Relaxed structures from a DFT study of these cases:
- a (001) superlattice of rock-salt SrO and BaO; 2 and 2 cation planes in turn, stress-free
- rock-salt BaO; stress-free

They can include metastable forms, forms that only their symmetry keeps from distorting, and reference structures, such as a clean host or a free molecule. Many lattices were held, and may come from another functional. Learned potentials proposed many of the starting structures, and made any amorphous part.

A crystal, started in the rock salt structure (BaSrO2), relaxed in PBEsol with the lattice free:
{"group": "P4/nmm", "origin": 2, "cell": {"a": 3.761, "c": 10.67}, "sites": [["Ba", "2c", 0.25, 0.25, 0.8667], ["O", "2c", 0.25, 0.25, 0.1435], ["O", "2c", 0.25, 0.25, 0.6169], ["Sr", "2c", 0.25, 0.25, 0.3821]]}

A crystal, started in the rock salt structure (BaSrO2), relaxed in r2SCAN+rVV10 with the lattice free:
{"group": "P4/nmm", "origin": 2, "cell": {"a": 3.779, "c": 10.702}, "sites": [["Ba", "2c", 0.25, 0.25, 0.8675], ["O", "2c", 0.25, 0.25, 0.1423], ["O", "2c", 0.25, 0.25, 0.6166], ["Sr", "2c", 0.25, 0.25, 0.382]]}

A crystal, started in the rock salt structure (BaSrO2), relaxed in LDA with the lattice free:
{"group": "P4/nmm", "origin": 2, "cell": {"a": 3.72, "c": 10.565}, "sites": [["Ba", "2c", 0.25, 0.25, 0.8673], ["O", "2c", 0.25, 0.25, 0.1447], ["O", "2c", 0.25, 0.25, 0.6173], ["Sr", "2c", 0.25, 0.25, 0.3822]]}
